Relaxed crystal structures

NaCu2P (P4/nmm), relaxed in r2SCAN:
{"group": "P4/nmm", "origin": 2, "cell": {"a": 5.127, "c": 5.523}, "sites": [["Cu", "4d", 0, 0, 0], ["P", "2c", 0.25, 0.25, 0.2385], ["Na", "2b", 0.75, 0.25, 0.5]]}

KLi2Cu3P2 (R-3m), relaxed in r2SCAN:
{"group": "R-3m", "cell": {"a": 5.06, "c": 18.962}, "sites": [["Cu", "9e", 0.5, 0, 0], ["P", "6c", 0, 0, 0.2439], ["Li", "6c", 0, 0, 0.0873], ["K", "3b", 0, 0, 0.5]]}

Cu3P (P63/mmc), relaxed in r2SCAN:
{"group": "P6_3/mmc", "cell": {"a": 4.023, "c": 7.112}, "sites": [["P", "2c", "1/3", "2/3", 0.25], ["Cu", "2b", 0, 0, 0.25], ["Cu", "4f", "1/3", "2/3", 0.5751]]}
